Relaxed crystal structures

Ba2CaSeO6 (Fm-3m), relaxed in r2SCAN:
{"group": "Fm-3m", "cell": {"a": 8.203}, "sites": [["Ba", "8c", 0.25, 0.25, 0.25], ["Ca", "4a", 0, 0, 0], ["Se", "4b", 0.5, 0.5, 0.5], ["O", "24e", 0.2785, 0, 0]]}

Sm3AuO6 (P-1), relaxed in r2SCAN:
{"group": "P-1", "cell": {"a": 3.727, "b": 5.629, "c": 7.073, "alpha": 90.74, "beta": 103.02, "gamma": 91.11}, "sites": [["Sm", "1a", 0, 0, 0], ["Sm", "2i", 0.3896, 0.471, 0.7335], ["Au", "1b", 0, 0, 0.5], ["O", "2i", 0.1293, 0.7923, 0.2954], ["O", "2i", 0.1555, 0.3003, 0.3835], ["O", "2i", 0.4834, 0.7443, 0.9792]]}
